Relaxed structures from a DFT study of Ti substituting for Al at the metastable form of the Σ5 (310)[001] symmetric tilt grain boundary in θ-CuAl2

They can include metastable forms and reference structures, such as a clean host or a free molecule. Learned potentials proposed many of the starting structures, and made any amorphous part.

A periodic cell (Al111Cu56Ti), relaxed in r2SCAN with the first 24 atoms held:
168
Lattice="9.5995 0 0 -2.3999 9.4891 0 0 0 26.8257" pbc="T T T"
Al 3.6 2.923 0.104
Al 8.4 2.923 0.104
Al -1.199 8.609 0.603
Al 3.6 8.609 0.603
Al 1.2 2.203 1.254
Al 6 2.203 1.254
Cu 0.021 4.552 1.333
Cu 2.38 4.552 1.333
Cu 4.82 4.552 1.333
Cu 7.179 4.552 1.333
Al 3.6 0.436 1.421
Al 8.4 0.436 1.421
Al 1.2 6.786 1.358
Al 6 6.786 1.358
Al 1.2 6.831 25.486
Al 6 6.831 25.486
Al 1.2 3.562 25.773
Al 6 3.562 25.773
Cu 0.025 1.041 26.032
Cu 2.376 1.041 26.032
Cu 4.824 1.041 26.032
Cu 7.175 1.041 26.032
Al -1.199 5.928 26.422
Al 3.6 5.928 26.422
Al 3.59 2.859 2.874
Al 8.388 2.858 2.873
Al -1.203 6.096 2.884
Al 3.596 6.093 2.885
Cu -0.003 8.313 2.966
Cu 2.396 8.308 2.976
Cu 4.794 8.312 2.97
Cu 7.195 8.307 2.968
Al 1.186 0.969 3.521
Al 5.988 0.97 3.514
Al 1.192 4.262 3.551
Al 5.99 4.257 3.551
Al 1.189 6.717 4.631
Al 5.981 6.712 4.628
Al 3.59 0.322 4.703
Al 8.385 0.32 4.702
Cu -0.02 2.597 5.056
Cu 2.383 2.591 5.058
Cu 4.78 2.586 5.053
Cu 7.181 2.581 5.054
Al -1.218 4.83 5.293
Al 3.576 4.832 5.293
Al -1.213 8.004 5.263
Al 3.586 8.021 5.286
Al 1.17 0.913 6.505
Al 5.971 0.928 6.555
Al 1.174 4.136 6.712
Al 5.977 4.152 6.67
Cu -0.024 6.386 6.891
Cu 2.372 6.384 6.893
Cu 4.772 6.38 6.893
Cu 7.173 6.389 6.89
Al 1.19 8.613 7.11
Al 5.95 8.614 7.111
Al 3.575 2.352 7.269
Al 8.372 2.352 7.268
Al 3.562 4.763 8.488
Al 8.37 4.759 8.481
Al -1.23 7.968 8.456
Al 3.567 7.974 8.473
Cu -0.055 0.674 8.689
Cu 2.386 0.679 8.687
Cu 4.754 0.709 8.78
Cu 7.175 0.713 8.78
Al 5.963 2.94 9.075
Al 5.964 6.106 9.139
Al 1.16 2.875 9.163
Al 1.17 6.086 9.15
Al 1.18 8.51 10.314
Al 5.944 8.51 10.316
Al 3.532 2.098 10.604
Al 8.39 2.109 10.607
Cu -0.044 4.441 10.725
Cu 2.371 4.417 10.729
Cu 4.752 4.47 10.715
Cu 7.17 4.494 10.716
Al 1.163 0.302 10.765
Al -1.192 6.787 10.843
Al 3.533 6.761 10.848
Al 5.965 0.376 10.934
Al 5.969 2.723 12.062
Ti 1.156 2.471 12.326
Al 5.956 5.85 12.417
Al 1.163 5.661 12.479
Cu 2.325 8.479 12.585
Cu 4.795 8.467 12.581
Cu -0.023 8.697 12.607
Cu 7.143 8.673 12.604
Al 3.588 3.716 12.926
Al 8.343 3.733 12.925
Al 3.554 6.644 13.539
Al -1.232 6.739 13.504
Al 3.504 1.088 13.945
Al 8.415 1.092 13.918
Al 1.15 7.392 14.604
Al 5.964 7.405 14.63
Al 5.965 2.783 14.738
Cu 2.341 4.947 14.733
Cu -0.028 5.003 14.711
Cu 7.139 5.053 14.719
Al 3.569 9.159 14.746
Cu 4.772 4.998 14.763
Al -1.247 9.24 14.796
Al 1.145 2.753 14.979
Cu 4.76 1.212 16.334
Cu 7.17 1.232 16.333
Al 3.576 3.439 16.347
Al 8.333 3.48 16.328
Al -1.237 6.71 16.275
Al 3.571 6.694 16.285
Cu -0.051 1.214 16.485
Cu 2.374 1.189 16.474
Al 1.168 8.53 16.931
Al 5.971 8.551 16.942
Al 1.161 5.252 16.953
Al 5.971 5.269 16.961
Al 5.975 2.8 18.04
Al 1.175 2.814 18.078
Al 3.564 9.208 18.102
Al -1.228 9.19 18.178
Cu -0.026 6.92 18.466
Cu 2.377 6.92 18.459
Cu 4.774 6.938 18.472
Cu 7.176 6.926 18.471
Al 3.587 1.495 18.704
Al 8.359 1.498 18.713
Al 3.578 4.682 18.727
Al 8.382 4.681 18.726
Al 1.187 8.58 19.961
Al 5.99 8.585 19.967
Al 1.183 5.341 20.08
Al 5.98 5.338 20.068
Cu -0.012 3.108 20.331
Cu 2.388 3.112 20.333
Cu 4.788 3.105 20.315
Cu 7.186 3.113 20.32
Al 5.995 0.871 20.539
Al 1.194 0.877 20.58
Al -1.213 7.157 20.69
Al 3.585 7.152 20.687
Al 3.6 1.519 21.891
Al 8.387 1.52 21.893
Al 3.597 4.746 21.908
Al 8.397 4.745 21.911
Cu -0.008 8.795 22.188
Cu 2.403 8.804 22.179
Cu 4.79 8.798 22.181
Cu 7.201 8.799 22.194
Al 1.2 6.55 22.468
Al 6 6.548 22.466
Al 1.195 3.397 22.58
Al 5.993 3.391 22.569
Al 1.2 0.96 23.761
Al 5.998 0.959 23.76
Al -1.197 7.3 23.875
Al 3.601 7.304 23.867
Al 3.599 2.718 24.247
Al 8.401 2.717 24.247
Cu -0.007 5.036 24.175
Cu 2.409 5.036 24.173
Cu 4.794 5.034 24.171
Cu 7.207 5.032 24.171
Al 1.199 9.152 24.342
Al 5.996 9.154 24.346

A periodic cell (Al111Cu56Ti, net moment 0.2 μB), relaxed in r2SCAN with the first 24 atoms held:
168
Lattice="9.5995 0 0 -2.3999 9.4891 0 0 0 26.8257" pbc="T T T"
Al 3.6 2.923 0.104
Al 8.4 2.923 0.104
Al -1.199 8.609 0.603
Al 3.6 8.609 0.603
Al 1.2 2.203 1.254
Al 6 2.203 1.254
Cu 0.021 4.552 1.333
Cu 2.38 4.552 1.333
Cu 4.82 4.552 1.333
Cu 7.179 4.552 1.333
Al 3.6 0.436 1.421
Al 8.4 0.436 1.421
Al 1.2 6.786 1.358
Al 6 6.786 1.358
Al 1.2 6.831 25.486
Al 6 6.831 25.486
Al 1.2 3.562 25.773
Al 6 3.562 25.773
Cu 0.025 1.041 26.032
Cu 2.376 1.041 26.032
Cu 4.824 1.041 26.032
Cu 7.175 1.041 26.032
Al -1.199 5.928 26.422
Al 3.6 5.928 26.422
Al 3.59 2.859 2.873
Al 8.39 2.863 2.878
Al -1.201 6.1 2.887
Al 3.597 6.099 2.884
Cu -0.002 8.32 2.974
Cu 2.397 8.317 2.974
Cu 4.796 8.32 2.973
Cu 7.197 8.316 2.979
Al 1.19 0.979 3.522
Al 5.99 0.981 3.526
Al 1.193 4.268 3.551
Al 5.992 4.271 3.553
Al 1.187 6.729 4.628
Al 5.989 6.728 4.633
Al 3.59 0.334 4.712
Al 8.39 0.334 4.715
Cu -0.017 2.6 5.062
Cu 2.386 2.596 5.053
Cu 4.783 2.602 5.053
Cu 7.186 2.6 5.063
Al 3.583 4.845 5.296
Al -1.215 4.851 5.29
Al -1.209 8.036 5.286
Al 3.589 8.049 5.274
Al 1.175 0.942 6.561
Al 5.974 0.945 6.561
Al 1.181 4.178 6.663
Al 5.981 4.182 6.663
Cu -0.02 6.403 6.899
Cu 2.377 6.433 6.874
Cu 4.778 6.431 6.878
Cu 7.177 6.411 6.896
Al 1.167 8.658 7.135
Al 5.976 8.659 7.137
Al 3.574 2.36 7.269
Al 8.377 2.365 7.286
Al 3.574 4.796 8.43
Al 8.365 4.765 8.499
Al -1.232 7.995 8.466
Al 3.573 8 8.475
Cu -0.037 0.717 8.794
Cu 2.378 0.722 8.784
Cu 4.757 0.725 8.783
Cu 7.173 0.726 8.791
Al 1.186 2.942 9.07
Al 5.95 2.953 9.073
Al 1.165 6.131 9.133
Al 5.98 6.135 9.134
Al 1.164 8.555 10.323
Al 5.968 8.556 10.346
Al 8.364 2.189 10.51
Al 3.562 2.158 10.613
Cu 2.359 4.511 10.641
Cu 4.769 4.522 10.648
Cu -0.043 4.443 10.776
Cu 7.174 4.458 10.787
Al -1.221 6.78 10.822
Al 3.555 6.804 10.857
Al 1.192 0.382 10.964
Al 5.941 0.387 10.96
Al 1.27 2.716 12.145
Al 5.855 2.716 12.149
Al 1.205 5.892 12.388
Al 5.917 5.916 12.378
Cu -0.017 8.414 12.566
Cu 2.327 8.437 12.565
Cu 7.142 8.448 12.603
Cu 4.794 8.46 12.599
Al 3.563 4.008 12.787
Al 8.362 3.507 13.032
Al -1.241 6.546 13.492
Al 3.561 6.681 13.61
Ti 3.541 1.406 13.657
Al 8.359 0.851 14.061
Al 1.13 7.398 14.63
Cu -0.018 4.926 14.737
Cu 7.134 4.923 14.738
Al 5.997 7.343 14.665
Al -1.146 9.152 14.735
Al 3.439 9.225 14.707
Al 1.127 2.669 14.804
Al 5.978 2.676 14.812
Cu 2.332 4.976 14.755
Cu 4.777 4.973 14.767
Al 3.548 3.372 16.274
Al 8.357 3.361 16.297
Al -1.219 6.672 16.263
Al 3.554 6.701 16.293
Cu -0.039 1.143 16.42
Cu 7.158 1.134 16.416
Cu 2.364 1.171 16.398
Cu 4.747 1.176 16.411
Al 1.159 8.512 16.946
Al 1.159 5.222 16.961
Al 5.969 5.218 16.968
Al 5.974 8.498 16.966
Al 1.171 2.757 18.052
Al 5.968 2.752 18.053
Al -1.229 9.155 18.142
Al 3.558 9.156 18.142
Cu -0.032 6.885 18.474
Cu 2.373 6.875 18.47
Cu 4.769 6.879 18.472
Cu 7.181 6.876 18.47
Al 8.369 1.448 18.706
Al 3.566 1.46 18.698
Al 3.579 4.625 18.69
Al 8.38 4.63 18.691
Al 1.187 8.549 19.961
Al 5.988 8.539 19.968
Al 1.174 5.306 20.08
Al 5.981 5.306 20.079
Cu -0.015 3.074 20.31
Cu 2.385 3.084 20.318
Cu 4.784 3.079 20.315
Cu 7.185 3.08 20.312
Al 5.99 0.846 20.549
Al 1.195 0.848 20.552
Al -1.213 7.123 20.694
Al 3.584 7.129 20.692
Al 3.591 1.499 21.891
Al 8.391 1.497 21.886
Al 3.599 4.717 21.906
Al 8.397 4.712 21.903
Cu -0.011 8.777 22.184
Cu 2.401 8.783 22.184
Cu 4.789 8.779 22.183
Cu 7.203 8.781 22.186
Al 1.197 6.534 22.466
Al 5.999 6.535 22.464
Al 1.192 3.374 22.567
Al 5.995 3.374 22.567
Al 1.2 0.947 23.761
Al 5.998 0.945 23.76
Al -1.2 7.291 23.877
Al 3.6 7.287 23.865
Al 3.6 2.704 24.246
Al 8.403 2.705 24.243
Cu -0.005 5.024 24.169
Cu 2.409 5.022 24.17
Cu 4.794 5.025 24.17
Cu 7.208 5.022 24.168
Al 1.199 9.15 24.344
Al 5.997 9.151 24.344

A periodic cell (Al111Cu56Ti), relaxed in r2SCAN with the first 24 atoms held:
168
Lattice="9.5995 0 0 -2.3999 9.4891 0 0 0 26.8257" pbc="T T T"
Al 3.6 2.923 0.104
Al 8.4 2.923 0.104
Al -1.199 8.609 0.603
Al 3.6 8.609 0.603
Al 1.2 2.203 1.254
Al 6 2.203 1.254
Cu 0.021 4.552 1.333
Cu 2.38 4.552 1.333
Cu 4.82 4.552 1.333
Cu 7.179 4.552 1.333
Al 3.6 0.436 1.421
Al 8.4 0.436 1.421
Al 1.2 6.786 1.358
Al 6 6.786 1.358
Al 1.2 6.831 25.486
Al 6 6.831 25.486
Al 1.2 3.562 25.773
Al 6 3.562 25.773
Cu 0.025 1.041 26.032
Cu 2.376 1.041 26.032
Cu 4.824 1.041 26.032
Cu 7.175 1.041 26.032
Al -1.199 5.928 26.422
Al 3.6 5.928 26.422
Al 3.588 2.867 2.875
Al 8.387 2.866 2.872
Al -1.199 6.103 2.887
Al 3.598 6.107 2.879
Cu -0.004 8.326 2.978
Cu 2.396 8.322 2.978
Cu 4.796 8.327 2.972
Cu 7.196 8.32 2.981
Al 1.189 0.991 3.529
Al 5.987 0.991 3.529
Al 5.99 4.287 3.549
Al 1.192 4.286 3.551
Al 1.184 6.736 4.641
Al 5.986 6.737 4.643
Al 3.587 0.349 4.71
Al 8.389 0.35 4.707
Cu -0.021 2.624 5.055
Cu 2.383 2.622 5.061
Cu 4.777 2.627 5.06
Cu 7.183 2.619 5.057
Al -1.219 4.871 5.31
Al 3.579 4.876 5.297
Al -1.212 8.053 5.283
Al 3.587 8.05 5.275
Al 5.964 0.967 6.539
Al 1.173 0.966 6.55
Al 1.177 4.21 6.668
Al 5.974 4.207 6.665
Cu -0.027 6.445 6.912
Cu 2.372 6.447 6.897
Cu 4.773 6.435 6.899
Cu 7.173 6.444 6.911
Al 1.166 8.687 7.139
Al 5.965 8.677 7.131
Al 3.563 2.427 7.285
Al 8.376 2.413 7.271
Al 3.563 8.049 8.443
Al 3.563 4.833 8.531
Al 8.365 4.815 8.504
Al -1.232 8.033 8.49
Cu 7.17 0.768 8.746
Cu -0.047 0.755 8.761
Cu 2.368 0.77 8.775
Cu 4.756 0.775 8.762
Al 1.168 3.021 9.073
Al 5.955 3.016 9.074
Al 1.169 6.165 9.154
Al 5.962 6.154 9.154
Al 1.147 8.622 10.337
Al 5.972 8.61 10.331
Al 8.365 2.262 10.436
Al 3.551 2.269 10.452
Cu -0.048 4.526 10.763
Cu 2.372 4.543 10.836
Cu 4.74 4.53 10.834
Cu 7.161 4.506 10.764
Al -1.251 6.851 10.835
Al 3.572 6.897 10.788
Al 1.148 0.404 10.924
Al 5.969 0.406 10.908
Al 1.125 2.714 12.084
Al 5.97 2.698 12.092
Al 5.988 6.139 12.213
Al 1.137 6.192 12.174
Cu -0.026 8.525 12.632
Cu 2.332 8.532 12.599
Cu 4.793 8.518 12.594
Cu 7.144 8.505 12.632
Al 3.549 3.512 13.047
Al 8.353 3.594 13
Ti 3.56 6.42 13.414
Al -1.232 6.562 13.521
Al 8.375 0.909 14.017
Al 3.56 0.884 14.051
Al 1.218 7.194 14.628
Al 5.908 7.196 14.635
Al 1.141 2.626 14.799
Al 5.993 2.621 14.793
Cu 2.329 4.81 14.839
Cu 4.804 4.807 14.824
Cu -0.023 4.894 14.78
Cu 7.157 4.9 14.778
Al 3.565 8.956 14.798
Al -1.238 9.018 14.854
Al 3.576 6.549 16.237
Al 3.585 3.277 16.349
Al 8.358 3.322 16.327
Al -1.224 6.607 16.287
Cu -0.03 1.128 16.422
Cu 2.366 1.106 16.424
Cu 4.776 1.066 16.387
Cu 7.17 1.082 16.379
Al 1.149 8.431 16.915
Al 6 8.442 16.91
Al 6.004 5.14 17.005
Al 1.135 5.153 17.008
Al 1.165 2.696 18.076
Al 5.991 2.671 18.058
Al -1.229 9.098 18.135
Al 3.578 9.086 18.119
Cu 2.384 6.836 18.442
Cu 4.777 6.839 18.439
Cu -0.025 6.85 18.492
Cu 7.186 6.842 18.483
Al 3.58 1.411 18.698
Al 8.374 1.398 18.71
Al 3.585 4.602 18.706
Al 8.386 4.6 18.723
Al 1.197 8.506 19.959
Al 5.984 8.502 19.958
Al 1.189 5.273 20.08
Al 5.977 5.272 20.075
Cu -0.013 3.042 20.33
Cu 4.79 3.04 20.31
Cu 7.189 3.042 20.322
Cu 2.388 3.051 20.32
Al 1.193 0.815 20.541
Al 5.995 0.807 20.531
Al -1.212 7.1 20.701
Al 3.591 7.105 20.672
Al 3.594 1.476 21.89
Al 8.391 1.47 21.895
Al 3.599 4.697 21.897
Al 8.399 4.691 21.908
Cu -0.009 8.762 22.181
Cu 2.403 8.76 22.179
Cu 4.79 8.753 22.178
Cu 7.202 8.76 22.184
Al 1.2 6.517 22.46
Al 5.997 6.511 22.456
Al 1.199 3.359 22.577
Al 5.995 3.36 22.572
Al 1.199 0.931 23.762
Al 5.999 0.928 23.759
Al -1.2 7.276 23.867
Al 3.604 7.28 23.874
Al 3.606 2.699 24.242
Al 8.401 2.698 24.243
Cu -0.004 5.018 24.171
Cu 2.41 5.017 24.167
Cu 4.795 5.018 24.167
Cu 7.209 5.016 24.17
Al 1.197 9.146 24.341
Al 5.996 9.145 24.342

A slab (Al111Cu56Ti), relaxed in r2SCAN with the first 24 atoms held:
168
Lattice="9.5995 0 0 -2.3999 9.4891 0 0 0 39.15" pbc="T T F"
Al 1.202 6.825 18.48
Al 6.001 6.825 18.48
Al 1.202 3.579 18.765
Al 6.001 3.579 18.765
Cu 0.028 1.049 19.015
Cu 2.376 1.049 19.015
Cu 4.827 1.049 19.015
Cu 7.175 1.049 19.015
Al -1.198 5.928 19.406
Al 3.602 5.928 19.406
Al 3.602 2.924 19.927
Al 8.401 2.924 19.927
Al -1.198 8.62 20.423
Al 3.602 8.62 20.423
Al 1.202 2.212 21.069
Al 6.001 2.212 21.069
Al 3.602 0.432 21.234
Al 8.401 0.432 21.234
Cu 0.023 4.559 21.152
Cu 2.381 4.559 21.152
Cu 4.822 4.559 21.152
Cu 7.181 4.559 21.152
Al 1.202 6.794 21.172
Al 6.001 6.794 21.172
Al -1.212 6.894 6.513
Al 3.588 6.894 6.513
Al 1.187 7.231 7.511
Al 5.987 7.23 7.512
Cu -0.012 5.014 7.654
Cu 2.388 5.014 7.651
Cu 4.788 5.013 7.654
Cu 7.188 5.014 7.65
Al 1.188 2.911 8.122
Al 5.988 2.91 8.121
Al -1.2 8.995 8.102
Al 3.599 8.996 8.102
Al 3.588 3.432 9.23
Al 8.388 3.432 9.23
Al -1.211 6.537 9.286
Al 3.589 6.536 9.286
Cu -0.006 1.214 9.484
Cu 2.389 1.216 9.485
Cu 4.794 1.214 9.484
Cu 7.189 1.216 9.485
Al 1.191 8.521 9.842
Al 5.991 8.521 9.842
Al 1.191 5.282 9.907
Al 5.992 5.282 9.906
Al 1.19 2.845 11.064
Al 5.99 2.845 11.062
Al -1.211 9.162 11.144
Al 3.589 9.162 11.143
Cu -0.008 6.917 11.446
Cu 2.392 6.917 11.448
Cu 4.791 6.917 11.446
Cu 7.191 6.916 11.448
Al 3.594 4.649 11.647
Al 8.394 4.649 11.648
Al 3.593 1.506 11.716
Al 8.393 1.507 11.715
Al 1.193 8.572 12.939
Al 5.993 8.573 12.939
Al 1.189 5.339 13.036
Al 5.988 5.34 13.036
Cu -0.007 3.11 13.313
Cu 2.388 3.112 13.309
Cu 4.793 3.111 13.311
Cu 7.188 3.112 13.31
Al 1.194 0.87 13.553
Al 5.993 0.87 13.552
Al -1.203 7.139 13.666
Al 3.596 7.14 13.667
Al 3.588 1.518 14.885
Al 8.388 1.517 14.885
Al 3.594 4.731 14.897
Al 8.395 4.731 14.898
Cu -0.01 8.787 15.169
Cu 2.401 8.788 15.167
Cu 4.79 8.788 15.167
Cu 7.201 8.787 15.167
Al 1.199 6.545 15.448
Al 5.998 6.545 15.447
Al 1.199 3.38 15.56
Al 5.998 3.379 15.56
Al 1.2 0.955 16.745
Al 5.999 0.955 16.745
Al -1.204 7.303 16.873
Al 3.598 7.304 16.874
Cu -0.005 5.031 17.147
Cu 2.407 5.032 17.149
Cu 4.795 5.031 17.146
Cu 7.207 5.03 17.148
Al 3.606 2.716 17.242
Al 8.405 2.715 17.243
Al 1.201 9.153 17.33
Al 6 9.153 17.33
Al 3.605 2.857 22.688
Al 8.399 2.855 22.69
Al -1.197 6.102 22.702
Al 3.605 6.101 22.701
Cu 0.003 8.319 22.79
Cu 2.403 8.321 22.797
Cu 4.799 8.318 22.801
Cu 7.201 8.316 22.793
Al 1.196 0.982 23.335
Al 6.001 0.988 23.331
Al 1.199 4.265 23.366
Al 5.997 4.266 23.369
Al 1.209 6.73 24.444
Al 3.6 0.338 24.534
Al 8.401 0.328 24.543
Al 5.998 6.726 24.458
Cu -0.003 2.594 24.877
Cu 2.402 2.601 24.872
Cu 4.801 2.596 24.88
Cu 7.196 2.592 24.88
Al -1.204 4.844 25.105
Al 3.598 4.856 25.111
Al -1.2 8.044 25.088
Al 3.603 8.06 25.112
Al 1.206 0.938 26.377
Al 6 0.95 26.423
Al 1.2 4.182 26.484
Al 5.998 4.172 26.506
Cu -0.001 6.436 26.686
Cu 2.401 6.441 26.698
Cu 4.799 6.428 26.718
Cu 7.203 6.43 26.714
Al 1.216 8.666 26.963
Al 5.979 8.661 26.974
Al 3.595 2.33 27.091
Al 8.404 2.321 27.096
Al -1.203 4.771 28.229
Al 3.601 4.788 28.238
Al -1.188 7.957 28.369
Al 3.595 7.968 28.383
Cu 0.001 0.677 28.598
Cu 2.407 0.688 28.588
Cu 4.805 0.723 28.664
Cu 7.192 0.716 28.669
Al 1.199 2.925 28.86
Al 5.998 2.953 28.903
Al 1.2 6.121 28.929
Al 5.996 6.13 28.954
Al 1.223 8.524 30.126
Al 5.979 8.544 30.136
Al 3.574 2.27 30.217
Al 8.425 2.292 30.197
Cu 0.001 4.502 30.431
Cu 2.403 4.492 30.435
Cu 4.785 4.508 30.488
Cu 7.202 4.521 30.486
Al 1.222 0.238 30.83
Al -1.165 6.698 30.789
Al 3.549 6.711 30.825
Al 5.973 0.468 31.009
Ti 1.196 2.669 31.956
Al 5.984 6.096 31.999
Al 6.007 2.966 32.123
Al 1.209 5.784 32.249
Cu 4.813 8.28 32.345
Cu 0.035 8.088 32.369
Cu 2.364 8.2 32.359
Cu 7.194 8.218 32.368
Al 3.46 0.888 32.555
Al 8.475 0.966 32.554
Al 3.541 3.761 32.625
Al 8.46 3.794 32.614

A slab (Al111Cu56Ti), relaxed in r2SCAN with the first 24 atoms held:
168
Lattice="9.5995 0 0 -2.3999 9.4891 0 0 0 39.15" pbc="T T F"
Al 1.202 6.825 18.48
Al 6.001 6.825 18.48
Al 1.202 3.579 18.765
Al 6.001 3.579 18.765
Cu 0.028 1.049 19.015
Cu 2.376 1.049 19.015
Cu 4.827 1.049 19.015
Cu 7.175 1.049 19.015
Al -1.198 5.928 19.406
Al 3.602 5.928 19.406
Al 3.602 2.924 19.927
Al 8.401 2.924 19.927
Al -1.198 8.62 20.423
Al 3.602 8.62 20.423
Al 1.202 2.212 21.069
Al 6.001 2.212 21.069
Al 3.602 0.432 21.234
Al 8.401 0.432 21.234
Cu 0.023 4.559 21.152
Cu 2.381 4.559 21.152
Cu 4.822 4.559 21.152
Cu 7.181 4.559 21.152
Al 1.202 6.794 21.172
Al 6.001 6.794 21.172
Al -1.209 6.894 6.512
Al 3.591 6.894 6.511
Al 1.19 7.229 7.51
Al 5.99 7.229 7.511
Cu 2.391 5.013 7.649
Cu 7.19 5.012 7.649
Cu -0.009 5.012 7.652
Cu 4.791 5.013 7.652
Al 1.191 2.909 8.12
Al 5.99 2.909 8.12
Al -1.196 8.994 8.101
Al 3.603 8.995 8.101
Al 3.591 3.431 9.228
Al 8.39 3.43 9.228
Al -1.208 6.535 9.284
Al 3.591 6.535 9.284
Cu -0.003 1.212 9.483
Cu 2.391 1.215 9.484
Cu 4.796 1.212 9.483
Cu 7.191 1.215 9.484
Al 1.194 8.52 9.84
Al 5.993 8.52 9.841
Al 1.194 5.281 9.905
Al 5.994 5.281 9.905
Al 1.192 2.845 11.062
Al 5.992 2.845 11.062
Al -1.209 9.162 11.143
Al 3.591 9.161 11.143
Cu -0.006 6.916 11.445
Cu 2.394 6.915 11.446
Cu 4.793 6.916 11.445
Cu 7.194 6.916 11.446
Al 3.596 4.649 11.645
Al 8.396 4.649 11.645
Al 3.595 1.507 11.715
Al 8.395 1.507 11.714
Al 1.195 8.571 12.938
Al 5.994 8.572 12.937
Al 1.191 5.341 13.037
Al 5.991 5.34 13.035
Cu -0.005 3.111 13.311
Cu 2.39 3.113 13.309
Cu 4.795 3.111 13.311
Cu 7.19 3.112 13.308
Al 1.195 0.871 13.553
Al 5.994 0.871 13.552
Al -1.201 7.139 13.664
Al 3.598 7.138 13.665
Al 3.59 1.518 14.885
Al 8.39 1.518 14.885
Al 3.595 4.732 14.897
Al 8.395 4.732 14.897
Cu -0.009 8.787 15.167
Cu 2.403 8.787 15.165
Cu 4.791 8.787 15.166
Cu 7.203 8.787 15.165
Al 1.199 6.545 15.449
Al 6 6.545 15.448
Al 1.199 3.379 15.56
Al 5.999 3.38 15.559
Al 1.2 0.955 16.744
Al 6 0.955 16.744
Al -1.203 7.304 16.874
Al 3.597 7.303 16.872
Cu -0.005 5.03 17.147
Cu 2.408 5.031 17.149
Cu 4.794 5.031 17.146
Cu 7.208 5.031 17.148
Al 3.606 2.715 17.242
Al 8.404 2.716 17.242
Al 1.201 9.152 17.329
Al 6 9.152 17.329
Al 3.603 2.856 22.698
Al 8.4 2.856 22.687
Al -1.194 6.102 22.701
Al 3.604 6.097 22.706
Cu 0 8.32 22.791
Cu 2.402 8.315 22.787
Cu 4.799 8.32 22.795
Cu 7.202 8.321 22.798
Al 1.201 0.989 23.333
Al 5.994 0.987 23.339
Al 1.202 4.268 23.369
Al 5.991 4.271 23.372
Al 3.6 0.333 24.528
Al 8.399 0.346 24.528
Al 1.202 6.731 24.453
Al 6 6.732 24.452
Cu -0.002 2.605 24.867
Cu 2.401 2.597 24.895
Cu 4.795 2.6 24.899
Cu 7.197 2.609 24.87
Al -1.209 4.854 25.125
Al 3.594 4.851 25.12
Al -1.201 8.053 25.096
Al 3.597 8.053 25.093
Al 1.197 0.942 26.388
Al 6.006 0.94 26.386
Al 1.186 4.172 26.506
Al 6.005 4.181 26.519
Cu -0.004 6.432 26.707
Cu 2.395 6.429 26.702
Cu 4.794 6.444 26.699
Cu 7.2 6.455 26.71
Al 1.191 8.663 26.944
Al 6 8.681 26.966
Al 3.599 2.32 27.14
Al 8.401 2.362 27.087
Al -1.205 4.802 28.248
Al 3.601 4.766 28.231
Al 3.601 7.994 28.321
Al -1.202 7.977 28.378
Cu 0.007 0.734 28.61
Cu 2.394 0.68 28.599
Cu 4.807 0.691 28.602
Cu 7.194 0.743 28.608
Al 1.259 2.944 28.911
Al 5.934 2.955 28.928
Al 6.001 6.214 28.94
Al 1.19 6.24 28.96
Al 8.398 2.358 30.114
Al 5.993 8.643 30.137
Al 1.211 8.663 30.224
Ti 3.599 2.18 30.448
Cu 2.399 4.608 30.402
Cu 4.789 4.623 30.422
Cu -0.006 4.58 30.474
Cu 7.192 4.59 30.492
Al 3.57 6.83 30.771
Al 1.249 0.454 30.913
Al 5.95 0.522 30.923
Al -1.187 6.751 30.876
Al 1.308 2.962 31.968
Al 5.875 3.017 32.009
Al 5.929 6.152 32.078
Al 1.249 6.01 32.151
Cu 7.188 8.317 32.34
Cu 4.794 8.379 32.325
Al 8.425 1.002 32.512
Cu 0.012 8.175 32.467
Cu 2.4 8.233 32.457
Al 8.404 3.679 32.562
Al 3.579 4.437 32.644
Al 3.553 0.849 32.717
